Relaxed structures from a DFT study of these cases:
- an O vacancy near the interface of amorphous HfO2 on amorphous InGaZn4O7
- an O vacancy with added NH near the interface of amorphous HfO2 on amorphous InGaZn4O7

They can include metastable forms and reference structures, such as a clean host or a free molecule. Learned potentials proposed many of the starting structures, and made any amorphous part.

A periodic cell (Ga11HHf40In11NO156Zn44, charge +1, net moment 1 μB), relaxed in HSE06:
264
Lattice="11 0 0 0 11 0 0 0 26.5684" pbc="T T T"
O 4.37 8.581 0.088
O 2.918 6.446 0.616
O 10.934 7.1 0.561
In 1.521 2.522 0.773
O 6.743 8.95 0.913
O 9.689 9.491 0.92
Zn 0.118 10.806 1.033
Zn 7.318 7.089 1.114
O 6.143 5.534 1.312
Zn 5.89 1.767 1.389
O 1.296 4.458 1.403
Zn 2.825 8.355 1.383
O 1.838 9.964 1.401
O 5.154 10.954 1.517
In 7.951 10.494 1.575
Zn 4.395 6.028 1.942
O 10.877 1.596 1.98
Zn 3.299 0.049 2.113
Zn 10.159 7.92 2.188
O 7.817 1.416 2.292
O 2.635 1.869 2.41
Zn 5.506 9.14 2.507
O 5.42 3.196 2.578
Ga 9.308 2.352 2.726
O 8.896 4.112 2.656
Zn 6.918 4.353 2.679
O 8.419 7.226 2.78
O 4.184 7.808 2.835
Zn 1.469 5.155 3.154
O 3.446 5.411 3.584
O 0.119 6.486 3.647
O 7.026 9.935 3.572
Zn 0.991 1.843 3.667
In 3.74 3.204 3.692
O 10.256 9.152 3.923
O 3.966 10.585 3.986
In 9.05 5.68 4.099
Zn 5.766 0.237 4.363
O 1.732 3.517 4.393
Zn 8.2 8.64 4.391
O 9.968 1.877 4.469
O 7.099 4.87 4.6
Ga 3.608 7.044 4.564
O 2.18 8.345 4.581
Zn 10.137 10.941 4.681
Ga 0.401 7.93 4.764
O 5.01 2.083 5.022
O 1.272 0.304 5.071
Ga 2.729 10.028 5.15
Zn 6.361 3.369 5.471
O 5.05 7.393 5.649
O 8.284 7.177 5.655
O 10.058 4.946 5.835
Zn 1.061 4.668 5.872
Zn 6.524 6.152 6.034
Zn 9.578 3.051 6.062
O 8.909 10.447 6.091
O 2.382 6.075 6.248
O 6.012 10.863 6.366
Ga 1.195 1.336 6.627
O 0.088 7.925 6.571
O 7.776 2.431 6.725
Zn 5.364 8.987 6.704
Zn 4.676 1.319 6.752
Ga 7.686 0.523 6.915
O 0.476 2.98 6.911
O 5.387 4.534 6.885
O 3.297 9.496 6.864
In 9.481 6.543 7.288
Zn 10.177 9.571 7.303
O 2.864 1.125 7.38
Zn 3.725 5.311 7.46
Zn 2.007 7.656 7.531
O 0.156 0.27 7.719
O 7.678 5.506 7.982
O 6.347 8.332 8.305
In 6.618 3.663 8.4
Ga 2.688 10.457 8.45
O 5.256 2.047 8.487
O 7.719 0.276 8.73
Zn 0.67 3.89 8.694
O 10.691 5.564 8.718
O 9.37 8.409 8.698
O 3.518 6.875 8.814
O 2.633 4.158 8.91
O 1.508 9.072 8.859
Zn 3.343 2.365 9.194
Ga 0.307 0.92 9.442
Zn 4.641 8.34 9.414
Zn 5.795 0.552 9.564
In 6.772 6.469 9.559
O 4.25 10.254 9.554
O 2.109 0.784 9.812
O 10.773 2.592 9.841
In 7.687 9.363 9.755
O 5.4 4.915 10.043
In 10.876 8.931 10.184
Zn 8.301 1.374 10.425
O 7.4 3.133 10.398
In 3.361 5.497 10.441
Ga 10.295 5.905 10.449
O 10.177 10.898 10.409
O 6.144 8.031 10.799
O 8.449 6.121 10.854
O 4.093 2.126 11.04
O 0.492 7.161 11.028
O 6.942 0.03 11.082
Zn 5.602 3.365 11.356
O 8.934 8.907 11.438
In 3.45 0.024 11.477
Zn 8.446 4.285 11.633
O 10.464 4.567 11.726
Zn 10.8 2.632 11.789
O 3.734 7.057 11.859
O 1.725 9.875 11.893
Zn 2.06 7.993 11.991
O 2.396 4.604 12.144
Zn 9.408 10.631 12.234
O 9.114 1.636 12.308
Zn 2.82 2.654 12.487
Zn 8.274 7.419 12.455
Ga 5.189 8.014 12.455
O 4.797 9.806 12.566
Zn 6.436 10.853 12.945
O 1.012 1.79 13.09
Zn 0.664 5.482 13.074
O 5.148 4.003 13.191
O 3.795 1.016 13.442
O 6.505 7.09 13.376
Zn 1.093 10.765 13.513
O 8.178 4.156 13.563
O 1.425 7.269 13.665
O 6.607 1.641 13.845
Zn 3.482 5.01 13.754
Ga 8.319 2.321 13.883
O 9.449 6.785 13.861
O 10.261 10.029 13.871
Zn 6.45 5.147 13.993
Zn 10.736 8.134 14.316
O 7.289 9.665 14.293
O 2.945 3.149 14.581
N 10.947 4.373 14.587
Zn 4.09 10.366 14.617
Hf 4.874 2.28 14.738
O 4.546 8.377 14.737
Hf 1.067 2.657 14.977
O 2.126 10.023 15.007
O 9.419 1.595 15.179
Hf 9.182 5.391 15.309
Hf 2.586 7.854 15.304
O 3.152 5.927 15.405
Hf 6.611 8.023 15.417
Hf 8.89 10.366 15.453
O 7.187 6.017 15.628
O 4.83 0.72 16.047
O 5.156 3.84 16.023
O 0.683 7.854 16.085
O 8.568 8.408 16.126
O 8.181 3.824 16.214
O 0.919 1.333 16.378
O 7.653 0.471 16.617
O 1.59 3.945 16.692
O 10.425 10.005 16.66
H 0.83 4.483 16.959
O 5.952 9.049 17.034
Hf 1.437 10.345 17.047
O 9.828 6.015 17.076
O 5.194 6.399 17.104
O 2.961 8.797 17.118
Hf 8.807 2.154 17.225
Hf 3.525 4.935 17.191
Hf 6.615 4.715 17.396
Hf 10.242 7.991 17.503
Hf 5.896 0.072 17.706
O 10.275 3.516 18.061
Hf 4.497 7.952 18.172
O 7.277 2.841 18.319
O 2.131 0.633 18.392
O 10.099 0.999 18.381
Hf 0.908 2.194 18.476
O 4.91 4.237 18.513
O 2.97 6.337 18.49
O 0.608 9.206 18.626
O 7.693 5.854 18.725
O 4.709 9.899 18.942
O 8.872 8.64 18.956
O 7.408 0.224 19.103
O 2.293 3.779 19.114
O 5.107 1.484 19.211
Hf 9.563 5.12 19.202
O 0.184 6.657 19.226
Hf 9.257 10.612 19.651
O 5.608 7.447 19.843
Hf 4.134 3.198 20.067
Hf 1.759 5.598 20.173
Hf 7.66 7.676 20.286
Hf 7.159 2.001 20.355
O 8.635 3.621 20.383
O 0.57 1.958 20.472
Hf 1.091 8.807 20.494
Hf 4.343 10.978 20.563
O 2.412 10.276 20.748
O 10.906 4.633 20.769
O 8.918 1.127 20.905
O 2.624 7.479 20.857
O 8.931 6.363 20.954
O 10.823 10.319 21.044
O 5.844 3.424 21.096
O 3.312 1.664 21.16
O 3.418 4.801 21.264
O 8.299 9.503 21.297
O 6.112 0.533 21.47
Hf 9.996 2.734 21.561
Hf 4.682 7.377 21.707
Hf 1.551 0.775 21.881
O 4.748 9.425 21.855
O 10.941 7.871 22.038
O 6.718 7.936 22.168
O 1.339 5.781 22.386
Hf 10.133 5.88 22.525
O 5.686 5.866 22.636
O 7.759 2.525 22.676
Hf 6.616 10 22.687
O 1.545 2.979 22.826
Hf 9.937 9.842 22.918
O 10.779 1.073 22.985
Hf 6.446 4.049 22.984
O 1.374 9.648 23.047
O 10.214 3.905 23.223
Hf 2.765 4.413 23.183
O 3.604 7.422 23.412
Hf 1.558 7.6 23.434
O 8.224 5.467 23.469
O 4.542 3.409 23.601
O 8.279 10.857 23.567
O 2.468 0.811 23.742
O 8.871 8.226 23.783
Hf 7.097 7.075 24.12
O 5.695 0.584 24.255
Hf 0.377 2.432 24.519
O 10.942 6.706 24.494
O 6.102 8.905 24.491
Hf 7.691 1.472 24.63
Hf 4.045 1.793 24.845
O 2.424 5.675 24.778
Zn 9.041 4.134 24.928
O 10.689 9.746 24.871
O 7.097 3.54 24.976
Hf 1.795 10.371 25.02
O 9.454 2.088 25.169
O 5.589 6.096 25.248
O 2.072 8.358 25.277
O 2.321 2.951 25.389
Hf 3.892 7.12 25.451
O 10.917 4.117 25.722
Hf 9.839 8.094 25.673
O 3.628 10.996 25.813
O 8.173 7.006 25.922
O 0.823 0.915 26.03
Hf 5.538 10.152 26.069
O 7.235 0.39 26.324
Zn 5.844 4.372 26.279
O 4.988 2.601 26.395
Hf 1.056 5.649 26.352

A periodic cell (Ga11HHf40In11NO156Zn44, charge +1, net moment 1 μB), relaxed in HSE06:
264
Lattice="11 0 0 0 11 0 0 0 26.5684" pbc="T T T"
O 4.379 8.578 0.101
O 2.923 6.452 0.634
O 10.938 7.107 0.563
In 1.518 2.526 0.799
O 6.747 8.948 0.932
O 9.697 9.493 0.915
Zn 0.123 10.808 1.046
Zn 7.33 7.091 1.125
O 6.151 5.539 1.314
Zn 5.901 1.772 1.423
O 1.295 4.464 1.426
Zn 2.844 8.357 1.414
O 1.858 9.97 1.356
O 5.169 10.957 1.523
In 7.96 10.488 1.594
O 10.88 1.597 1.991
Zn 4.409 6.033 1.964
Zn 3.309 0.054 2.11
Zn 10.162 7.922 2.195
O 7.826 1.422 2.282
O 2.642 1.867 2.422
Zn 5.511 9.139 2.531
O 5.421 3.212 2.587
Ga 9.311 2.361 2.735
O 8.899 4.121 2.663
Zn 6.923 4.364 2.691
O 8.425 7.236 2.788
O 4.189 7.807 2.857
Zn 1.478 5.17 3.169
O 3.455 5.41 3.589
O 7.032 9.947 3.581
Zn 0.994 1.849 3.678
In 3.744 3.208 3.706
O 0.123 6.501 3.653
O 10.259 9.168 3.925
O 3.968 10.588 3.982
In 9.052 5.693 4.108
Zn 5.763 0.229 4.389
O 1.735 3.523 4.395
Zn 8.208 8.667 4.42
O 9.968 1.887 4.476
O 7.102 4.882 4.608
Ga 3.592 7.033 4.601
O 2.18 8.363 4.573
Zn 10.139 10.954 4.696
Ga 0.404 7.947 4.77
O 5.017 2.086 5.027
O 1.279 0.316 5.068
Ga 2.733 10.038 5.154
Zn 6.367 3.376 5.479
O 8.287 7.192 5.662
O 5.044 7.399 5.67
O 10.058 4.96 5.842
Zn 1.061 4.685 5.864
Zn 6.524 6.164 6.043
Zn 9.579 3.062 6.072
O 8.893 10.447 6.087
O 2.392 6.097 6.203
O 5.999 10.857 6.381
Ga 1.206 1.353 6.621
O 0.097 7.946 6.578
O 7.777 2.438 6.725
Zn 4.685 1.331 6.762
Zn 5.324 8.975 6.774
Ga 7.673 0.527 6.921
O 0.488 2.999 6.898
O 5.385 4.537 6.884
O 3.28 9.512 6.875
In 9.477 6.566 7.295
Zn 10.17 9.588 7.308
O 2.869 1.14 7.383
Zn 3.733 5.346 7.438
Zn 2.012 7.694 7.534
O 0.145 0.292 7.695
O 7.667 5.535 7.983
In 6.618 3.689 8.408
O 6.291 8.348 8.371
O 5.259 2.068 8.489
Ga 2.687 10.483 8.469
O 7.699 0.29 8.732
Zn 0.664 3.923 8.674
O 10.712 5.611 8.708
O 9.355 8.432 8.7
O 3.507 6.898 8.753
O 2.622 4.183 8.909
O 1.497 9.111 8.873
Zn 3.343 2.394 9.186
Ga 0.29 0.957 9.413
Zn 5.764 0.58 9.595
In 6.765 6.516 9.564
Zn 4.584 8.335 9.584
O 4.221 10.273 9.606
O 2.087 0.829 9.809
O 10.703 2.625 9.764
In 7.678 9.393 9.781
O 5.394 4.962 10.06
In 10.865 8.976 10.187
Zn 8.305 1.388 10.411
O 7.402 3.159 10.402
In 3.347 5.561 10.409
Ga 10.307 5.958 10.437
O 10.146 10.948 10.377
O 8.463 6.147 10.838
O 6.225 8.073 10.87
O 4.116 2.145 11.021
O 0.492 7.211 11.032
O 6.935 0.064 11.084
Zn 5.604 3.401 11.356
O 8.968 8.95 11.448
In 3.395 0.047 11.513
Zn 8.462 4.319 11.614
O 3.739 7.321 11.581
Zn 10.774 2.672 11.702
O 10.488 4.607 11.693
Zn 2.022 8.07 12.03
O 1.651 9.953 11.958
O 2.481 4.706 12.159
Zn 9.489 10.667 12.239
O 9.124 1.652 12.306
Zn 2.837 2.72 12.406
Zn 8.284 7.449 12.431
Ga 5.189 8.034 12.505
O 4.797 9.837 12.618
O 1.056 1.918 12.909
Zn 6.457 10.866 12.934
Zn 0.692 5.444 13.065
O 5.169 3.997 13.219
O 6.538 7.063 13.349
O 3.769 1.031 13.436
O 8.203 4.164 13.55
O 1.461 7.198 13.665
Zn 1.105 10.833 13.671
Zn 3.506 4.955 13.843
O 6.612 1.642 13.853
Ga 8.32 2.33 13.869
O 9.437 6.797 13.87
O 10.252 10.012 13.895
Zn 6.485 5.153 13.954
Zn 10.766 8.118 14.276
O 7.264 9.646 14.289
O 2.956 3.144 14.544
N 10.933 4.35 14.575
O 4.569 8.185 14.649
Zn 4.122 10.308 14.557
Hf 4.862 2.239 14.734
Hf 1.097 2.6 14.855
O 2.263 9.776 14.895
O 9.38 1.598 15.193
Hf 9.188 5.388 15.302
Hf 2.616 7.752 15.319
Hf 6.622 7.991 15.395
Hf 8.865 10.354 15.441
O 3.039 5.784 15.506
O 1.007 0.834 15.588
O 7.167 5.994 15.632
O 4.825 0.644 16.011
O 5.097 3.761 16.09
O 0.678 7.952 16.078
O 8.551 8.392 16.127
O 8.164 3.83 16.219
O 7.618 0.46 16.607
O 10.339 10.012 16.721
O 1.545 3.601 16.758
H 0.792 4.191 16.932
Hf 1.395 10.246 16.869
O 5.911 9.002 17.006
O 9.843 6.02 17.065
O 5.146 6.325 17.129
O 2.966 8.726 17.117
Hf 8.759 2.146 17.201
Hf 3.481 4.83 17.278
Hf 6.586 4.703 17.392
Hf 10.217 7.99 17.504
Hf 5.868 0.03 17.687
O 1.933 0.757 18.053
O 10.255 3.535 18.061
Hf 4.481 7.901 18.179
O 7.242 2.82 18.312
O 10.086 1.044 18.355
O 2.951 6.303 18.527
Hf 0.823 2.25 18.623
O 4.913 4.218 18.578
O 0.597 9.21 18.603
O 7.687 5.837 18.72
O 4.688 9.872 18.939
O 8.859 8.624 18.96
O 7.398 0.192 19.083
O 5.083 1.46 19.211
O 2.297 3.801 19.151
Hf 9.548 5.127 19.218
O 0.177 6.667 19.257
Hf 9.258 10.599 19.623
O 5.611 7.434 19.855
Hf 4.141 3.196 20.125
Hf 1.75 5.616 20.205
Hf 7.152 1.978 20.315
Hf 7.654 7.678 20.305
O 8.618 3.609 20.371
Hf 1.083 8.816 20.458
O 0.556 1.96 20.555
Hf 4.35 10.957 20.565
O 2.384 10.322 20.652
O 10.891 4.622 20.787
O 8.908 1.11 20.878
O 2.618 7.503 20.87
O 8.922 6.361 20.971
O 10.814 10.317 21.036
O 5.859 3.381 21.13
O 3.306 1.644 21.172
O 3.444 4.832 21.283
O 8.297 9.501 21.29
O 6.119 0.526 21.467
Hf 9.921 2.73 21.623
Hf 4.687 7.36 21.714
Hf 1.559 0.747 21.926
O 4.727 9.419 21.872
O 10.942 7.893 22.046
O 6.708 7.948 22.181
O 1.342 5.794 22.396
Hf 10.143 5.89 22.543
O 5.725 5.852 22.63
O 7.845 2.544 22.687
Hf 6.608 10.009 22.704
O 1.593 3 22.873
Hf 9.933 9.836 22.908
O 10.783 1.075 23.005
Hf 6.481 4.042 22.997
O 1.427 9.68 23.024
Hf 2.795 4.445 23.206
O 10.24 3.917 23.25
O 3.607 7.362 23.412
Hf 1.567 7.627 23.422
O 8.24 5.463 23.489
O 4.564 3.419 23.62
O 8.284 10.856 23.564
O 2.469 0.828 23.776
O 8.871 8.223 23.781
Hf 7.101 7.072 24.127
O 5.715 0.588 24.254
Hf 0.412 2.433 24.538
O 10.956 6.716 24.494
O 6.101 8.901 24.501
Hf 7.717 1.46 24.66
O 2.431 5.661 24.814
O 10.717 9.723 24.845
Hf 4.065 1.806 24.866
Zn 9.064 4.125 24.947
O 7.116 3.528 24.982
Hf 1.817 10.377 25.049
O 9.477 2.084 25.184
O 5.593 6.09 25.247
O 2.101 8.363 25.261
O 2.348 2.937 25.443
Hf 3.893 7.114 25.468
O 10.938 4.109 25.744
Hf 9.846 8.095 25.674
O 3.652 10.998 25.819
O 8.178 7.01 25.927
O 0.827 0.909 26.042
Hf 5.552 10.146 26.087
O 7.267 0.36 26.324
Zn 5.862 4.373 26.287
O 5.029 2.592 26.407
Hf 1.065 5.649 26.376

A periodic cell (Ga11HHf40In11NO156Zn44), relaxed in HSE06:
264
Lattice="11 0 0 0 11 0 0 0 26.5684" pbc="T T T"
O 4.386 8.595 0.13
O 10.941 7.1 0.55
O 2.938 6.465 0.656
In 1.472 2.502 0.839
O 6.767 8.947 0.916
O 9.71 9.483 0.883
Zn 7.339 7.083 1.107
Zn 0.154 10.775 1.05
O 6.162 5.531 1.317
Zn 5.906 1.768 1.417
Zn 2.856 8.357 1.44
O 1.28 4.459 1.46
O 1.86 9.956 1.48
O 5.158 10.957 1.509
In 7.978 10.488 1.571
O 10.869 1.571 2.018
Zn 4.42 6.027 1.97
Zn 3.318 0.057 2.156
Zn 10.167 7.909 2.181
O 7.828 1.412 2.282
O 2.63 1.862 2.46
Zn 5.527 9.135 2.5
O 5.414 3.202 2.588
O 8.895 4.108 2.685
Zn 6.916 4.356 2.7
Ga 9.305 2.348 2.758
O 8.43 7.227 2.783
O 4.22 7.8 2.881
Zn 1.483 5.166 3.198
O 3.462 5.404 3.602
O 7.039 9.942 3.572
Zn 0.992 1.84 3.709
In 3.745 3.2 3.722
O 0.119 6.495 3.663
O 10.255 9.162 3.923
O 3.975 10.586 4.015
In 9.048 5.689 4.12
Zn 5.774 0.204 4.411
O 1.735 3.519 4.423
Zn 8.206 8.654 4.41
O 9.962 1.877 4.497
O 7.094 4.877 4.62
Ga 3.605 7.03 4.611
O 2.183 8.354 4.585
Zn 10.133 10.941 4.713
Ga 0.402 7.944 4.774
O 5.021 2.075 5.04
O 1.272 0.304 5.09
Ga 2.73 10.03 5.171
Zn 6.369 3.367 5.494
O 8.285 7.187 5.665
O 5.04 7.385 5.706
Zn 1.052 4.679 5.89
O 10.048 4.955 5.859
Zn 9.571 3.055 6.094
Zn 6.524 6.153 6.07
O 8.887 10.435 6.104
O 2.383 6.09 6.213
O 5.994 10.844 6.402
Ga 1.196 1.347 6.642
O 0.089 7.941 6.581
O 7.77 2.428 6.74
Zn 4.679 1.325 6.777
Zn 5.309 8.96 6.82
Ga 7.669 0.515 6.942
O 0.476 2.993 6.918
O 5.368 4.516 6.89
O 3.272 9.502 6.892
In 9.466 6.567 7.315
Zn 10.168 9.579 7.333
O 2.861 1.129 7.397
Zn 3.724 5.343 7.448
Zn 2.009 7.691 7.541
O 0.119 0.297 7.705
O 7.638 5.545 7.989
In 6.589 3.69 8.429
O 6.272 8.346 8.418
O 5.242 2.054 8.512
Ga 2.676 10.472 8.49
Zn 0.645 3.913 8.703
O 10.683 5.596 8.732
O 9.35 8.415 8.714
O 7.684 0.277 8.75
O 3.497 6.899 8.755
O 2.606 4.174 8.909
O 1.47 9.109 8.869
Zn 3.323 2.386 9.208
Ga 0.266 0.945 9.43
Zn 5.742 0.553 9.61
In 6.759 6.508 9.603
O 4.196 10.263 9.632
Zn 4.565 8.322 9.662
O 2.064 0.817 9.821
O 10.695 2.613 9.797
In 7.671 9.377 9.811
O 5.372 4.954 10.049
In 10.864 8.957 10.218
Zn 8.272 1.38 10.427
O 7.381 3.156 10.409
In 3.319 5.569 10.406
O 10.121 10.918 10.37
Ga 10.296 5.95 10.469
O 8.452 6.129 10.873
O 6.228 8.052 10.922
O 4.074 2.147 11.05
O 0.503 7.191 11.045
O 6.912 0.042 11.097
Zn 5.578 3.395 11.36
In 3.352 0.043 11.548
O 8.96 8.914 11.464
Zn 8.467 4.293 11.628
O 3.728 7.344 11.563
Zn 10.779 2.649 11.746
O 10.491 4.59 11.711
O 1.6 9.95 11.984
O 2.472 4.739 12.148
Zn 2.016 8.075 12.084
Zn 9.475 10.65 12.234
O 9.107 1.632 12.292
Zn 2.777 2.736 12.411
Zn 8.25 7.446 12.5
Ga 5.164 8.02 12.563
O 4.75 9.816 12.618
Zn 6.418 10.821 12.948
O 1.041 1.927 12.976
Zn 0.677 5.427 13.083
O 5.186 4.008 13.201
O 6.499 7.027 13.401
O 3.75 0.989 13.468
O 8.249 4.129 13.564
O 1.454 7.196 13.704
Zn 1.055 10.867 13.716
O 6.589 1.631 13.819
Zn 3.531 4.994 13.818
Ga 8.307 2.296 13.865
Zn 6.531 5.108 13.945
O 9.443 6.759 13.898
O 10.2 9.989 13.886
Zn 10.752 8.116 14.281
O 7.17 9.587 14.287
O 2.987 3.174 14.442
O 4.493 8.154 14.643
Zn 4.081 10.286 14.591
Hf 4.849 2.226 14.711
N 0.113 4.48 14.768
O 2.216 9.747 14.931
Hf 1.164 2.655 14.992
O 9.334 1.559 15.191
Hf 9.235 5.338 15.338
Hf 2.565 7.728 15.399
Hf 8.745 10.321 15.389
H 0.681 4.966 15.474
O 3.033 5.752 15.522
Hf 6.492 7.859 15.51
O 0.963 0.826 15.592
O 7.212 5.91 15.614
O 4.788 0.681 16.025
O 5.076 3.774 16.072
O 0.622 7.906 16.116
O 8.441 8.363 16.145
O 8.186 3.799 16.235
O 7.56 0.468 16.566
O 10.258 9.984 16.621
O 1.841 3.281 16.828
Hf 1.315 10.264 16.882
O 5.354 6.559 17.027
O 5.828 9.101 16.977
O 9.787 6.038 17.143
Hf 8.75 2.103 17.209
Hf 3.377 4.615 17.206
O 2.882 8.732 17.196
Hf 6.585 4.712 17.383
Hf 10.091 8.038 17.462
Hf 5.856 0.058 17.68
O 1.931 0.691 18.082
O 10.249 3.513 18.071
Hf 4.46 7.909 18.195
O 10.135 1.027 18.299
O 7.239 2.832 18.32
O 2.984 6.217 18.389
Hf 0.893 2.292 18.529
O 4.893 4.245 18.538
O 0.337 9.366 18.637
O 7.664 5.796 18.757
O 8.757 8.642 18.933
O 7.466 0.235 19.036
O 4.727 9.864 18.966
O 5.083 1.469 19.219
O 2.321 3.789 19.214
Hf 9.54 5.093 19.204
O 0.297 6.833 19.351
Hf 9.342 10.592 19.573
O 5.622 7.417 19.846
Hf 4.178 3.203 20.119
Hf 1.831 5.655 20.124
Hf 7.191 1.959 20.311
Hf 7.652 7.671 20.306
O 8.636 3.609 20.376
Hf 1.051 8.742 20.38
O 0.617 1.977 20.525
O 2.383 10.284 20.573
Hf 4.343 10.942 20.562
O 10.927 4.65 20.743
O 2.723 7.545 20.685
O 8.966 1.102 20.845
O 8.969 6.379 20.941
O 5.892 3.382 21.121
O 10.86 10.313 21.051
O 3.319 1.635 21.186
O 3.556 4.956 21.217
O 8.34 9.493 21.294
O 6.142 0.497 21.438
Hf 9.992 2.715 21.577
Hf 4.685 7.359 21.686
Hf 1.566 0.688 21.845
O 4.702 9.42 21.9
O 10.945 7.955 22.069
O 6.701 7.965 22.169
O 1.388 5.901 22.333
Hf 10.207 5.871 22.478
O 5.746 5.861 22.647
O 7.853 2.514 22.675
Hf 6.584 10.02 22.722
O 10.828 1.131 22.945
Hf 9.877 9.835 22.853
O 1.722 3.222 22.965
Hf 6.537 4.044 22.978
O 1.603 9.703 23.01
O 10.29 3.918 23.201
Hf 2.939 4.645 23.162
O 8.27 5.466 23.446
O 3.563 7.25 23.374
Hf 1.536 7.685 23.455
O 4.615 3.459 23.633
O 8.276 10.859 23.563
O 2.354 0.963 23.783
O 8.833 8.242 23.787
Hf 7.101 7.056 24.102
O 5.724 0.572 24.234
Hf 0.529 2.444 24.491
O 10.958 6.706 24.481
O 6.054 8.871 24.504
Hf 7.751 1.481 24.652
O 10.767 9.657 24.749
Hf 4.055 1.856 24.853
Zn 9.13 4.112 24.898
O 2.452 5.655 24.87
O 7.171 3.551 24.969
Hf 1.83 10.41 25.003
O 9.534 2.077 25.11
O 5.588 6.099 25.257
O 2.142 8.392 25.271
Hf 3.897 7.139 25.477
O 2.392 2.885 25.582
Hf 9.845 8.08 25.645
O 10.982 4.087 25.733
O 3.659 0 25.751
O 8.185 6.983 25.911
O 0.814 0.867 26.048
Hf 5.553 10.16 26.065
O 7.277 0.363 26.313
Zn 5.894 4.38 26.263
O 5.099 2.58 26.372
Hf 1.078 5.627 26.399
